Relaxed structures: AgIn with Zn on 2 of 10 In sites

The cell and atoms relaxed within their starting symmetry. The learned potential PET-MAD chose the sites of any additives.

The crystal (Ag10In8Zn2), relaxed in r2SCAN:
{"group": "P-1", "cell": {"a": 7.106, "b": 7.469, "c": 8.075, "alpha": 73.52, "beta": 79.93, "gamma": 81.85}, "sites": [["Ag", "2i", 0.1242, 0.6983, 0.6501], ["Ag", "2i", 0.1291, 0.2762, 0.7644], ["Ag", "2i", 0.1624, 0.8655, 0.9373], ["Ag", "2i", 0.4557, 0.2033, 0.2539], ["Ag", "2i", 0.4746, 0.7628, 0.4074], ["In", "1c", 0, 0.5, 0], ["In", "1d", 0.5, 0, 0], ["In", "2i", 0.1338, 0.9717, 0.2714], ["In", "2i", 0.2072, 0.4818, 0.3917], ["In", "2i", 0.4305, 0.4259, 0.8708], ["Zn", "2i", 0.2631, 0.0305, 0.5685]]}
